Relaxed point defects in ZnHfN2 (Pna21)

Each is one defect in a periodic cell, named by the atoms that it adds and removes. Nearby atoms may have rearranged, and its site needn't be the most stable one. Unless it was free, the lattice is the bulk crystal's, which may come from another functional.

Zn in place of one N atom (Hf16N31Zn17, charge +4, atomic moments summing to 0.6 μB), loosely relaxed in r2SCAN:
64
Lattice="-5.9685 -6.7797 5.2878 5.9685 -6.7797 5.2878 -5.9685 6.7797 5.2878" pbc="T T T"
N 0.4 -2.431 2.073
Hf -0.513 -0.74 2.614
N -3.454 -2.565 4.586
N 2.544 -5.929 4.712
N -0.465 -4.265 4.689
N -0.454 -0.761 4.676
N -3.488 0.843 4.7
Zn -5.42 -2.448 5.137
Hf 0.557 -5.951 5.226
Hf -2.436 -4.242 5.195
Zn 0.516 -2.585 5.209
Zn -2.53 -0.853 5.216
Hf 3.572 -4.284 5.3
Hf -5.437 0.841 5.302
Hf -2.503 2.491 5.341
Zn -5.51 4.227 5.294
Zn -5.034 -4.575 6.702
N -2.916 -4.275 7.235
N 0.427 -2.649 7.247
N -2.531 -7.688 7.338
N 3.558 -7.596 7.33
N 0.489 -6.027 7.291
N -5.572 -2.656 7.348
N -2.649 -0.925 7.267
N 0.484 -9.343 7.365
N 3.385 -4.229 7.355
N -5.51 0.806 7.363
N -2.53 2.534 7.399
Hf 2.486 -9.282 7.835
Hf -0.696 -1.062 7.76
Hf -3.578 -9.332 7.941
Hf -0.549 -7.674 7.909
Zn 2.462 -5.975 7.948
Hf -6.529 -0.892 7.905
Zn -6.438 2.564 7.935
Zn -0.275 -4.335 7.978
Hf -3.626 -2.515 8.019
Zn -3.509 0.806 7.959
Zn -3.209 -6.031 8.081
Zn -6.841 -3.973 8.24
N -0.513 -0.933 9.806
N -9.33 0.809 9.904
N -3.442 -9.399 9.979
N -0.502 -7.606 9.973
N -3.499 -5.955 10.03
N -0.485 -4.275 9.953
N -9.469 -2.606 10.001
N -6.449 -0.874 9.951
N -6.452 -4.298 10.108
N -3.458 -2.575 10.064
N -0.313 -11.085 10.206
Zn -2.436 -0.834 10.547
Zn -2.488 -7.695 10.576
Hf -2.426 -4.266 10.575
Zn -5.463 -2.537 10.606
Zn -8.445 -0.901 10.572
Hf -5.409 -5.934 10.72
N -2.514 -7.714 12.613
N -2.461 -4.207 12.613
N -5.552 -6.032 12.841
Zn -3.183 -5.954 13.146
Zn -6.549 -4.151 13.1
Hf -3.611 -9.326 13.228
Hf -5.359 -6.023 14.95

Zn in place of one N atom (Hf16N31Zn17, charge -2, atomic moments summing to 0.7 μB), loosely relaxed in r2SCAN:
64
Lattice="-5.9685 -6.7797 5.2878 5.9685 -6.7797 5.2878 -5.9685 6.7797 5.2878" pbc="T T T"
N 0.43 -2.606 2.049
Hf -0.626 -0.981 2.7
N 2.541 -5.898 4.698
N -0.502 -4.277 4.708
N -3.481 -2.643 4.739
N -3.454 0.849 4.685
N -0.529 -0.864 4.799
Hf -5.46 -5.988 4.872
Zn 0.52 -2.583 5.243
Hf 0.574 -5.908 5.279
Hf -2.464 -4.334 5.318
Hf 3.566 -4.24 5.286
Zn -5.504 -2.628 5.3
Zn -2.555 -0.879 5.261
Hf -5.402 0.849 5.295
Hf -2.502 2.563 5.308
Zn -5.519 4.311 5.291
N 0.526 -9.333 7.33
N -2.33 -7.698 7.309
N 3.387 -7.687 7.316
N 0.524 -5.945 7.323
N 3.339 -4.142 7.346
N 0.484 -2.551 7.273
N -5.571 -2.48 7.338
N -2.637 -0.902 7.304
N -5.49 0.831 7.343
N -2.592 2.596 7.344
Zn -5.362 -5.788 7.359
N -2.407 -4.24 7.376
Hf -0.602 -0.869 7.616
Hf -3.563 -9.223 7.892
Hf -0.435 -7.659 7.933
Zn 2.526 -5.937 7.915
Zn -0.43 -4.223 7.937
Hf -3.595 -2.609 7.883
Hf -6.538 -0.823 7.937
Zn -3.49 0.838 7.936
Zn -6.488 2.519 7.946
Hf 2.445 -9.364 7.956
Zn -3.216 -6.049 8.076
Zn -6.688 -4.083 8.079
N -0.547 -0.902 9.684
N -0.503 -11.009 9.821
N -9.392 0.826 9.836
N -3.444 -9.348 9.94
N -3.48 -2.561 9.923
N -0.439 -7.619 9.991
N -0.4 -4.25 9.983
N -9.476 -2.519 10.027
N -6.422 -0.798 9.988
N -3.315 -5.897 10.123
N -6.514 -4.126 10.132
Hf -5.404 -5.874 10.289
Hf -2.37 -4.191 10.547
Zn -2.442 -0.843 10.534
Zn -2.441 -7.657 10.587
Zn -5.434 -2.501 10.586
Zn -8.449 -0.811 10.572
N -5.498 -5.933 12.449
N -2.516 -7.639 12.614
N -2.479 -4.208 12.593
Zn -3.511 -5.925 13.066
Zn -6.503 -4.233 13.07
Hf -3.579 -9.252 13.249

Zn in place of one Hf atom (Hf15N32Zn17, charge -1, atomic moments summing to 0.8 μB), loosely relaxed in r2SCAN:
64
Lattice="-5.9685 -6.7797 5.2878 5.9685 -6.7797 5.2878 -5.9685 6.7797 5.2878" pbc="T T T"
N 0.493 -2.56 2.025
Hf -0.547 -0.851 2.441
N -0.474 -0.833 4.518
N -3.481 -5.931 4.696
N 2.502 -5.929 4.668
N -0.495 -4.246 4.691
N -3.466 -2.555 4.681
N -3.44 0.856 4.688
Hf -2.42 2.531 5.249
Zn -5.409 -5.88 5.254
Hf 0.543 -5.91 5.259
Hf -2.48 -4.273 5.261
Hf 3.568 -4.28 5.262
Zn -5.489 -2.592 5.26
Zn 0.466 -2.524 5.268
Zn -2.434 -0.852 5.256
Hf -5.41 0.857 5.258
Zn -5.46 4.254 5.255
N 0.463 -9.309 7.322
N -2.518 -7.655 7.341
N 3.411 -7.642 7.314
N 0.471 -5.942 7.319
N -2.51 -4.212 7.326
N 3.471 -4.214 7.327
N -5.495 -2.495 7.328
N 0.442 -2.478 7.34
N -2.465 -0.852 7.333
N -5.494 0.826 7.317
N -2.497 2.562 7.304
N -5.458 -5.887 7.382
Hf -3.527 -9.331 7.92
Hf 2.425 -9.317 7.913
Hf -0.553 -7.635 7.899
Zn -3.503 -5.941 7.887
Zn 2.487 -5.935 7.918
Zn -6.443 -4.217 7.886
Zn -0.508 -4.206 7.912
Hf -3.524 -2.516 7.887
Hf -6.529 -0.846 7.917
Zn -3.476 0.838 7.905
Zn -6.477 2.556 7.923
Hf -0.529 -0.806 8.041
N -9.42 -2.579 9.939
N -3.469 -2.582 9.942
N -0.467 -11.032 9.97
N -3.465 -9.375 9.981
N -0.474 -7.596 9.955
N -3.447 -5.936 9.963
N -6.417 -4.259 9.958
N -0.469 -4.259 9.972
N -6.451 -0.82 9.976
N -0.49 -0.816 10.092
Hf -5.424 -5.961 10.505
Hf -2.439 -4.257 10.541
Zn -2.482 -0.845 10.539
Zn -2.48 -7.64 10.555
Zn -5.465 -2.547 10.557
Zn -8.516 -0.816 10.565
N -5.5 -5.968 12.543
N -2.523 -7.64 12.612
N -2.516 -4.218 12.599
Hf -3.545 -9.311 13.174
Zn -3.541 -5.943 13.249
Zn -6.435 -4.265 13.237

Hf in place of one N atom (Hf17N31Zn16, charge +1), loosely relaxed in r2SCAN:
64
Lattice="-5.9685 -6.7797 5.2878 5.9685 -6.7797 5.2878 -5.9685 6.7797 5.2878" pbc="T T T"
N 0.382 -2.525 2.045
Hf -0.607 -0.878 2.682
N -2.907 -2.504 4.283
N -3.477 -5.885 4.68
N -0.441 -4.305 4.743
N -3.427 0.84 4.681
N -0.407 -0.816 4.752
Hf 3.303 -4.409 4.992
Hf -5.433 0.776 5.177
Hf -5.462 -5.849 5.328
Hf -2.397 -4.225 5.291
Zn 0.494 -2.564 5.31
Zn -4.507 -2.293 5.25
Zn -2.342 -0.773 5.31
Zn -5.504 4.235 5.287
Hf -2.465 2.484 5.401
Hf 0.521 -5.935 5.497
Hf -6.78 -2.566 6.168
N 3.462 -4.138 7.069
N 3.46 -7.558 7.195
N -5.512 0.937 7.216
N 0.478 -9.36 7.349
N -2.554 -0.945 7.345
N -2.562 -7.624 7.353
N -5.487 -6.063 7.366
N -2.537 -4.11 7.378
N 0.493 -2.536 7.358
N -2.563 2.529 7.48
Hf 2.516 -9.312 7.622
N 0.485 -5.992 7.552
Zn -3.593 0.734 7.841
Hf -3.618 -9.281 7.859
Hf -0.589 -7.723 7.905
Zn -3.502 -5.898 7.873
Zn 2.573 -5.905 7.916
Zn -0.513 -4.21 7.942
Hf -3.767 -2.512 7.898
Hf -0.573 -0.891 7.93
Zn -6.499 2.571 7.931
Zn -6.219 -4.27 8.089
Hf -6.593 -0.461 8.174
N -3.506 -9.34 9.902
N -3.492 -5.903 9.919
N -3.647 0.659 9.883
N -0.654 -11.018 10.03
N -0.576 -7.751 9.966
N -0.418 -4.278 9.962
N -9.427 -2.625 10.035
N -3.537 -2.584 9.977
N -0.462 -0.783 9.97
N -6.497 -4.294 10.081
N -6.52 -0.772 10.216
Hf -2.413 -4.263 10.403
Zn -2.68 -7.563 10.452
Zn -2.475 -0.866 10.474
Hf -5.412 -5.919 10.625
Zn -5.546 -2.551 10.551
Zn -8.549 -0.845 10.614
N -2.477 -4.304 12.445
N -2.316 -7.89 12.507
N -5.492 -5.976 12.681
Hf -3.529 -9.385 13.242
Zn -3.543 -5.816 13.239
Zn -6.467 -4.228 13.255

Hf in place of one N atom (Hf17N31Zn16, charge +3), loosely relaxed in r2SCAN:
64
Lattice="-5.9685 -6.7797 5.2878 5.9685 -6.7797 5.2878 -5.9685 6.7797 5.2878" pbc="T T T"
N 0.414 -2.493 2.018
Hf -0.557 -0.845 2.669
N -3.248 -2.584 4.437
N 2.467 -6.01 4.691
N -0.454 -4.315 4.724
N -0.483 -0.828 4.743
N -3.414 0.86 4.697
Hf 3.475 -4.319 5.056
Hf -5.39 -5.965 5.243
Hf -2.405 -4.246 5.292
Zn 0.481 -2.562 5.291
Zn -2.486 -0.872 5.275
Hf -5.387 0.776 5.252
Zn -5.518 4.209 5.268
Hf -2.419 2.502 5.351
Hf 0.615 -5.874 5.514
Hf -6.912 -2.315 6.425
N 3.49 -7.56 7.262
N -5.436 -6.055 7.289
N 0.458 -2.571 7.339
N -2.627 -0.945 7.326
N -5.462 0.945 7.285
N 0.528 -9.361 7.45
N -2.516 -7.63 7.41
N -2.568 -4.116 7.375
N -2.509 2.522 7.425
N 0.528 -5.966 7.561
Hf 2.586 -9.331 7.659
Hf -3.583 -9.317 7.829
Hf -0.546 -7.677 7.918
Zn -3.482 -5.901 7.874
Hf -0.626 -0.924 7.871
Zn -3.549 0.766 7.926
Zn -6.439 2.658 7.93
Zn 2.579 -5.92 7.966
Zn -6.143 -4.311 8.008
Zn -0.533 -4.228 7.96
Hf -3.723 -2.52 7.971
Hf -6.837 -0.104 8.304
Zn 0.799 -9.547 9.703
N -3.522 -9.378 9.88
N -3.501 -5.911 9.924
N -0.47 -0.836 9.913
N -9.358 0.83 9.922
N -0.458 -11.016 10.019
N -0.435 -7.848 10.04
N -0.423 -4.327 9.981
N -6.427 -4.244 10.028
N -3.493 -2.57 10.012
N -9.429 -2.601 10.075
N -6.436 -0.725 10.242
Zn -2.794 -7.616 10.39
Hf -2.405 -4.29 10.44
Zn -5.519 -2.509 10.543
Zn -2.442 -0.846 10.517
Hf -5.438 -5.931 10.594
Zn -8.488 -0.874 10.679
N -2.337 -10.748 12.434
N -2.44 -7.791 12.545
N -2.436 -4.344 12.498
N -5.522 -6.007 12.647
Zn -6.502 -4.309 13.14
Zn -3.608 -5.858 13.181
Hf -3.589 -9.346 13.294

Hf in place of one N atom (Hf17N31Zn16, charge +5), loosely relaxed in r2SCAN:
64
Lattice="-5.9685 -6.7797 5.2878 5.9685 -6.7797 5.2878 -5.9685 6.7797 5.2878" pbc="T T T"
N 0.449 -2.436 1.968
Hf -0.535 -0.798 2.635
N -3.209 -2.597 4.378
N -0.508 -4.455 4.604
N -0.481 -0.845 4.708
N -3.425 0.83 4.735
Hf 3.47 -4.345 5.02
Hf -5.372 -5.92 5.224
Zn -5.478 4.22 5.222
Hf -2.401 -4.212 5.321
Zn 0.468 -2.588 5.269
Zn -2.473 -0.901 5.286
Hf -5.398 0.762 5.308
Hf -2.441 2.482 5.383
Hf 0.62 -5.955 5.461
Hf -6.798 -2.352 6.418
N 3.512 -7.561 7.259
N -5.421 -5.963 7.258
N 0.502 -2.575 7.308
N -2.625 -0.969 7.346
N 0.539 -9.336 7.439
N -2.516 -7.616 7.393
N -2.542 -4.116 7.42
N -5.584 0.781 7.352
N 0.516 -5.985 7.512
N -2.565 2.516 7.466
Hf 2.614 -9.339 7.582
Hf -3.579 -9.287 7.862
Hf -0.558 -7.665 7.943
Zn -3.474 -5.904 7.902
Hf -0.623 -0.951 7.888
Zn -3.608 0.722 7.932
Zn -6.329 2.73 7.856
Zn 2.471 -6.088 8.045
Zn -0.477 -4.233 7.972
Zn -6.216 -4.331 8.098
Hf -3.661 -2.541 8.05
Hf -7.235 0.298 8.444
Zn 0.841 -9.498 9.599
N -9.296 0.847 9.842
N -3.538 -9.397 9.909
N -3.51 -5.957 9.949
N -0.438 -0.802 9.926
N -0.405 -7.84 10.049
N -0.397 -4.337 9.996
N -9.411 -2.631 10.023
N -3.488 0.732 9.968
N -0.442 -10.905 10.085
N -6.444 -4.246 10.069
N -3.457 -2.615 10.122
N -6.495 -0.735 10.093
Zn -2.767 -7.643 10.459
Hf -2.375 -4.361 10.457
Zn -5.547 -2.488 10.529
Zn -2.405 -0.85 10.518
Hf -5.456 -5.951 10.594
Zn -8.486 -0.95 10.689
N -2.203 -10.675 12.361
N -2.247 -7.854 12.547
N -2.379 -4.437 12.542
N -5.633 -5.977 12.652
Zn -6.563 -4.244 13.123
Zn -3.845 -5.602 13.19
Hf -3.514 -9.348 13.251

Hf in place of one N atom (Hf17N31Zn16, charge +7), loosely relaxed in r2SCAN:
64
Lattice="-5.9685 -6.7797 5.2878 5.9685 -6.7797 5.2878 -5.9685 6.7797 5.2878" pbc="T T T"
N 0.439 -2.47 2.051
Hf -0.514 -0.805 2.646
N -3.33 -2.57 4.55
Hf 3.534 -4.475 4.574
N -0.417 -4.415 4.605
N -0.408 -0.859 4.71
N -3.411 0.816 4.765
Hf -5.323 -5.915 5.22
Hf -2.336 -4.201 5.29
Zn 0.642 -2.53 5.315
Zn -2.406 -0.904 5.281
Hf -5.42 0.741 5.256
Zn -5.549 4.217 5.32
Hf 0.707 -5.873 5.518
Hf -2.367 2.352 5.561
N 3.524 -7.629 7.318
N -5.507 -5.863 7.269
N -2.536 -0.985 7.349
N -5.616 0.647 7.321
N 0.586 -9.362 7.404
N -2.457 -4.067 7.362
N 0.589 -2.59 7.359
N -2.561 -7.513 7.471
N 0.584 -5.953 7.558
N -8.479 -1.048 7.561
Hf -3.56 -9.296 7.657
Hf -0.493 -7.661 7.744
N -2.493 2.437 7.671
Hf 2.612 -9.385 7.764
Zn -3.586 -5.672 7.805
Hf -0.54 -0.951 7.892
Zn -3.7 0.557 7.924
Zn -6.332 2.661 7.861
Zn -6.762 -4.518 8.03
Zn -0.454 -4.229 7.992
Hf -3.581 -2.526 7.992
Zn 2.527 -6.093 8.055
Hf -7.187 0.219 8.559
Zn -2.674 -7.389 9.508
Zn 0.711 -9.389 9.807
N -3.259 -9.293 9.889
N -0.553 -7.756 9.903
N -3.523 -5.77 9.882
N -0.383 -0.81 9.941
N -3.473 0.624 9.944
N -9.231 0.84 9.875
N -0.411 -10.982 10.031
N -0.375 -4.313 10.019
N -6.474 -4.217 9.979
N -3.42 -2.586 10.014
N -6.465 -0.7 10.313
Hf -5.424 -5.91 10.542
Hf -2.35 -4.281 10.529
N -9.384 -2.713 10.455
Zn -5.48 -2.514 10.545
Zn -2.373 -0.897 10.574
Zn -8.511 -0.882 10.744
Hf -1.694 -8.936 11.352
N -2.365 -10.645 12.347
N -5.57 -5.992 12.596
N -2.375 -4.431 12.623
Zn -3.711 -5.907 13.083
Zn -6.347 -4.263 13.166
Hf -3.582 -9.465 13.574

Hf in place of one N atom (Hf17N31Zn16, charge -1), loosely relaxed in r2SCAN:
64
Lattice="-5.9685 -6.7797 5.2878 5.9685 -6.7797 5.2878 -5.9685 6.7797 5.2878" pbc="T T T"
N 0.355 -2.51 2.052
Hf -0.59 -0.818 2.658
N -3.043 -2.514 4.369
N -3.479 -5.892 4.666
N -0.445 -4.25 4.739
N -0.424 -0.805 4.717
N -3.447 0.823 4.694
Hf 3.333 -4.415 4.809
Hf -5.455 0.67 5.21
Hf -5.433 -5.816 5.334
Hf -2.411 -4.24 5.298
Zn 0.504 -2.543 5.306
Zn -2.384 -0.821 5.288
Zn -5.499 4.194 5.297
Zn -4.639 -2.5 5.436
Hf -2.5 2.46 5.446
Hf 0.522 -5.892 5.462
N 3.4 -4.118 6.96
N -5.572 0.891 7.248
N 0.491 -9.349 7.302
N -2.614 -7.606 7.334
N 3.46 -7.544 7.262
N -5.528 -5.926 7.395
N -2.483 -4.158 7.365
N 0.505 -2.538 7.364
N -2.444 -0.925 7.35
N 0.504 -5.981 7.511
N -2.606 2.503 7.538
Hf 2.509 -9.315 7.677
Hf -3.64 -9.267 7.834
Hf -0.607 -7.697 7.801
Zn -3.643 0.648 7.834
Zn -3.522 -5.845 7.852
Zn 2.575 -5.842 7.904
Zn -0.502 -4.225 7.963
Hf -3.63 -2.44 8.011
Hf -0.5 -0.873 7.964
Zn -6.505 2.534 7.953
Zn -6.265 -4.068 8.102
Hf -6.333 -0.74 8.189
N -0.731 -7.701 9.849
N -0.628 -11.097 9.917
N -3.5 -9.29 9.871
N -3.547 -5.823 9.904
N -3.644 0.619 9.878
N -0.378 -4.336 9.992
N -0.409 -0.788 10.013
N -6.541 -4.259 10.116
N -9.429 -2.649 10.07
N -3.362 -2.578 10.071
Zn -2.737 -7.486 10.346
N -6.548 -0.743 10.305
Hf -2.362 -4.284 10.487
Zn -5.467 -2.501 10.461
Zn -2.416 -0.83 10.538
Hf -5.45 -5.893 10.606
Zn -8.56 -0.833 10.575
Hf -1.087 -9.288 11.345
N -2.478 -4.305 12.519
N -2.345 -7.844 12.58
N -5.435 -5.988 12.648
Zn -3.384 -6.011 13.2
Zn -6.395 -4.24 13.199
Hf -3.518 -9.39 13.252

Hf in place of one N atom (Hf17N31Zn16, charge -3), loosely relaxed in r2SCAN:
64
Lattice="-5.9685 -6.7797 5.2878 5.9685 -6.7797 5.2878 -5.9685 6.7797 5.2878" pbc="T T T"
N 0.333 -2.51 2.05
Hf -0.582 -0.8 2.665
N -3.165 -2.54 4.439
Hf 3.306 -4.462 4.611
N -3.481 -5.895 4.696
N -0.453 -4.233 4.746
N -0.425 -0.815 4.715
N -3.483 0.765 4.681
Zn 0.53 -2.553 5.319
Zn -2.411 -0.871 5.27
Hf -5.468 0.548 5.267
Zn -5.51 4.217 5.293
Hf 0.524 -5.908 5.376
Hf -5.418 -5.717 5.409
Hf -2.448 -4.23 5.359
Hf -2.568 2.405 5.456
Zn -4.721 -2.717 5.767
N 3.176 -4.123 6.736
N -2.626 -7.559 7.29
N 3.46 -7.536 7.309
N -2.373 -0.919 7.327
N -5.608 0.782 7.305
N 0.516 -6.006 7.423
N -5.533 -5.895 7.448
N 0.553 -2.492 7.389
N -2.277 -4.176 7.456
N -2.651 2.483 7.564
Hf 2.498 -9.303 7.733
Hf -3.651 -9.233 7.766
Hf -0.619 -7.675 7.765
Zn -3.662 0.552 7.802
Zn -3.513 -5.768 7.854
Zn 2.566 -5.79 7.861
Zn -0.356 -4.249 8.027
Zn -6.052 -3.784 8.035
Hf -0.447 -0.828 7.983
Zn -6.475 2.499 7.99
Hf -3.394 -2.541 8.107
Hf -6.358 -0.962 8.113
N -3.498 -9.254 9.791
N -0.893 -7.6 9.775
N -3.638 0.524 9.827
N -0.606 -10.998 9.923
N -3.602 -5.71 9.896
N -0.364 -0.724 10.032
N -0.288 -4.389 10.069
N -6.647 -4.27 10.112
N -9.446 -2.658 10.119
N -3.177 -2.598 10.158
N -6.559 -0.754 10.208
Zn -2.879 -7.404 10.32
Zn -5.431 -2.545 10.388
Zn -8.563 -0.84 10.54
Hf -5.508 -5.849 10.569
Hf -2.275 -4.329 10.585
Zn -2.354 -0.8 10.587
Hf -1.317 -9.247 11.178
N -5.473 -2.553 12.528
N -2.414 -7.78 12.6
N -5.428 -5.941 12.62
N -2.461 -4.296 12.604
Zn -3.391 -6.01 13.223
Zn -6.352 -4.214 13.196
Hf -3.477 -9.429 13.274

Hf in place of one N atom (Hf17N31Zn16, charge +2, atomic moments summing to 0.7 μB), loosely relaxed in r2SCAN:
64
Lattice="-5.9685 -6.7797 5.2878 5.9685 -6.7797 5.2878 -5.9685 6.7797 5.2878" pbc="T T T"
N 0.392 -2.506 2.044
Hf -0.581 -0.834 2.649
N -2.913 -2.512 4.295
N -3.456 -5.886 4.669
N -0.418 -4.314 4.726
N -0.4 -0.794 4.723
N -3.426 0.845 4.692
Hf 3.315 -4.43 4.961
Zn -4.521 -2.299 5.231
Hf -5.433 0.792 5.18
Hf -5.453 -5.863 5.273
Hf -2.368 -4.232 5.277
Zn 0.493 -2.553 5.293
Zn -2.333 -0.778 5.289
Zn -5.493 4.233 5.286
Hf -2.477 2.488 5.429
Hf 0.533 -5.937 5.504
Hf -6.813 -2.554 6.12
N 3.503 -4.14 7.061
N 3.478 -7.555 7.211
N -5.524 0.881 7.228
N -5.503 -5.959 7.32
N 0.495 -2.542 7.341
N -2.561 -0.956 7.333
N 0.488 -9.354 7.352
N -2.569 -7.62 7.368
N -2.538 -4.114 7.364
N -2.569 2.517 7.514
Hf 2.529 -9.309 7.628
N 0.492 -5.991 7.561
Hf -3.614 -9.282 7.878
Hf -0.586 -7.719 7.902
Zn -3.517 -5.891 7.873
Zn 2.572 -5.914 7.929
Zn -0.508 -4.21 7.942
Hf -3.726 -2.526 7.903
Hf -0.573 -0.905 7.926
Zn -3.602 0.716 7.852
Zn -6.479 2.573 7.918
Zn -6.387 -4.285 8.12
Hf -6.637 -0.491 8.205
N -3.489 -9.352 9.922
N -3.504 -5.897 9.917
N -3.638 0.639 9.892
N -0.63 -11.001 10.031
N -0.547 -7.757 9.978
N -0.418 -4.272 9.964
N -9.422 -2.626 10.031
N -3.527 -2.59 9.982
N -0.463 -0.799 9.965
N -6.509 -4.276 10.1
N -6.528 -0.767 10.239
Hf -2.41 -4.268 10.417
Zn -2.71 -7.557 10.457
Zn -2.464 -0.879 10.486
Hf -5.416 -5.903 10.638
Zn -5.532 -2.545 10.558
Zn -8.563 -0.851 10.63
N -2.331 -7.898 12.497
N -2.463 -4.305 12.459
N -5.502 -5.978 12.698
Hf -3.531 -9.399 13.238
Zn -3.555 -5.796 13.237
Zn -6.464 -4.218 13.247

Hf in place of one N atom (Hf17N31Zn16, charge +4, atomic moments summing to 0.7 μB), loosely relaxed in r2SCAN:
64
Lattice="-5.9685 -6.7797 5.2878 5.9685 -6.7797 5.2878 -5.9685 6.7797 5.2878" pbc="T T T"
N 0.454 -2.499 1.96
Hf -0.538 -0.838 2.583
N -0.503 -4.515 4.549
N -3.333 -2.597 4.486
N -0.502 -0.887 4.642
N -3.409 0.814 4.731
N 2.557 -5.92 4.774
Hf -5.315 -6.009 5.188
Hf 3.64 -4.226 5.172
Zn 0.481 -2.597 5.215
Hf -5.416 0.758 5.174
Zn -5.457 4.216 5.203
Hf -2.403 -4.208 5.317
Zn -2.476 -0.907 5.299
Hf -2.421 2.494 5.296
Hf 0.706 -5.849 5.602
Hf -6.691 -1.669 6.756
N -7.951 -3.561 7.109
N -5.463 -5.962 7.242
N -5.7 0.446 7.235
N 3.49 -7.639 7.255
N 0.491 -2.618 7.252
N -2.575 2.465 7.346
N 0.495 -9.39 7.447
N -2.51 -4.153 7.398
N -2.6 -0.946 7.35
N -2.579 -7.666 7.453
Hf 2.535 -9.384 7.704
N 0.538 -5.964 7.659
Zn -6.417 2.665 7.683
Hf -0.578 -7.704 7.846
Hf -0.599 -0.963 7.844
Hf -3.584 -9.388 7.868
Zn -3.514 -5.901 7.883
Zn -6.166 -4.167 7.935
Zn -0.495 -4.206 8.014
Hf -3.608 -2.553 8.023
Zn -3.585 0.733 7.973
Zn 2.465 -6.24 8.1
Hf -7.214 0.352 8.739
N -0.396 -11.172 9.841
Zn 0.685 -9.569 9.831
N -3.524 -9.419 9.905
N -3.507 -5.931 9.928
N -0.431 -0.862 9.889
N -9.232 0.823 9.874
N -0.53 -7.83 10.016
N -0.434 -4.302 10.042
N -6.426 -4.235 9.991
N -9.417 -2.612 9.977
N -3.47 -2.581 10.071
Zn -2.732 -7.657 10.265
N -6.442 -0.675 10.414
Hf -5.472 -5.96 10.495
Hf -2.419 -4.315 10.481
Zn -5.525 -2.505 10.542
Zn -2.415 -0.835 10.501
Zn -8.545 -0.981 10.764
N -5.578 -6.046 12.539
N -2.432 -4.375 12.553
N -2.497 -7.557 12.684
Zn -3.717 -5.889 13.032
Zn -6.552 -4.364 13.086
Hf -3.514 -9.258 13.21

Hf in place of one N atom (Hf17N31Zn16, charge +6, atomic moments summing to 0.6 μB), loosely relaxed in r2SCAN:
64
Lattice="-5.9685 -6.7797 5.2878 5.9685 -6.7797 5.2878 -5.9685 6.7797 5.2878" pbc="T T T"
N 0.475 -2.46 1.958
Hf -0.513 -0.834 2.626
N -3.202 -2.588 4.375
N -0.496 -4.455 4.605
N -0.467 -0.844 4.696
N -3.415 0.835 4.756
Hf 3.49 -4.341 4.959
Hf -5.349 -5.914 5.231
Zn -5.466 4.214 5.214
Hf -2.388 -4.202 5.322
Zn 0.473 -2.59 5.277
Zn -2.454 -0.901 5.283
Hf -5.398 0.763 5.31
Hf -2.456 2.492 5.43
Hf 0.632 -5.961 5.454
Hf -6.784 -2.319 6.403
N 3.534 -7.567 7.264
N -5.451 -5.932 7.277
N 0.509 -2.572 7.311
N 0.544 -9.323 7.424
N -2.526 -7.59 7.385
N -2.548 -4.095 7.425
N -2.595 -0.965 7.357
N -5.575 0.757 7.351
N 0.513 -5.992 7.509
N -2.544 2.534 7.532
Hf 2.626 -9.343 7.569
Hf -3.569 -9.263 7.887
Hf -0.571 -7.658 7.938
Zn -3.49 -5.882 7.906
Hf -0.594 -0.936 7.893
Zn -3.605 0.72 7.939
Zn -6.313 2.72 7.857
Zn -0.466 -4.232 7.972
Zn 2.432 -6.168 8.08
Zn -6.662 -4.619 8.112
Hf -3.636 -2.51 8.057
Hf -7.243 0.303 8.44
Zn 0.854 -9.479 9.585
N -9.277 0.854 9.833
N -3.522 -9.385 9.933
N -3.513 -5.944 9.946
N -0.416 -0.792 9.934
N -0.417 -7.845 10.049
N -0.388 -4.339 9.995
N -6.478 -4.227 10.023
N -9.402 -2.637 10.02
N -3.476 0.73 9.97
N -0.404 -10.891 10.114
N -3.445 -2.603 10.121
N -6.487 -0.744 10.066
Zn -2.797 -7.624 10.483
Hf -2.365 -4.356 10.452
Zn -5.546 -2.488 10.536
Zn -2.383 -0.838 10.52
Hf -5.46 -5.933 10.569
Zn -8.482 -0.95 10.685
N -2.202 -10.664 12.326
N -2.238 -7.863 12.536
N -2.364 -4.436 12.539
N -5.627 -5.957 12.627
Zn -6.529 -4.23 13.137
Zn -3.847 -5.582 13.183
Hf -3.515 -9.352 13.251

Hf in place of one N atom (Hf17N31Zn16, charge -2, atomic moments summing to 0.6 μB), loosely relaxed in r2SCAN:
64
Lattice="-5.9685 -6.7797 5.2878 5.9685 -6.7797 5.2878 -5.9685 6.7797 5.2878" pbc="T T T"
N 0.336 -2.501 2.047
Hf -0.576 -0.784 2.65
N -3.127 -2.507 4.432
Hf 3.279 -4.46 4.641
N -3.481 -5.883 4.685
N -0.445 -4.236 4.735
N -0.419 -0.807 4.702
N -3.47 0.796 4.685
Hf -5.463 0.591 5.243
Hf -2.425 -4.226 5.321
Zn 0.526 -2.543 5.31
Zn -2.38 -0.829 5.283
Zn -5.503 4.205 5.292
Hf 0.507 -5.915 5.398
Hf -5.424 -5.737 5.382
Hf -2.542 2.431 5.457
Zn -4.675 -2.554 5.646
N 3.215 -4.129 6.788
N -2.616 -7.572 7.302
N 3.464 -7.529 7.3
N -2.391 -0.916 7.347
N -5.616 0.795 7.283
N 0.499 -6 7.448
N -5.526 -5.866 7.436
N -2.374 -4.169 7.403
N 0.522 -2.507 7.38
N -2.663 2.492 7.558
Hf 2.512 -9.299 7.722
Hf -3.653 -9.231 7.788
Hf -0.613 -7.692 7.782
Zn -3.674 0.574 7.8
Zn -3.51 -5.806 7.864
Zn 2.556 -5.805 7.869
Zn -0.425 -4.239 7.991
Hf -0.461 -0.838 7.993
Zn -6.468 2.51 7.969
Zn -6.135 -3.859 8.113
Hf -3.463 -2.501 8.101
Hf -6.347 -0.933 8.134
N -3.494 -9.254 9.817
N -0.805 -7.675 9.809
N -3.661 0.535 9.834
N -0.66 -11.081 9.893
N -3.561 -5.759 9.91
N -0.323 -4.374 10.032
N -0.371 -0.74 10.045
N -6.598 -4.268 10.136
N -9.442 -2.658 10.094
N -3.217 -2.589 10.142
N -6.569 -0.759 10.223
Zn -2.792 -7.437 10.354
Zn -5.426 -2.527 10.422
Zn -8.571 -0.836 10.549
Hf -5.473 -5.87 10.583
Hf -2.296 -4.316 10.575
Zn -2.369 -0.798 10.579
Hf -1.235 -9.333 11.238
N -2.399 -7.807 12.575
N -5.424 -5.963 12.629
N -2.461 -4.293 12.599
N -5.464 -2.561 12.551
Zn -3.385 -6.017 13.215
Zn -6.361 -4.231 13.185
Hf -3.501 -9.418 13.256
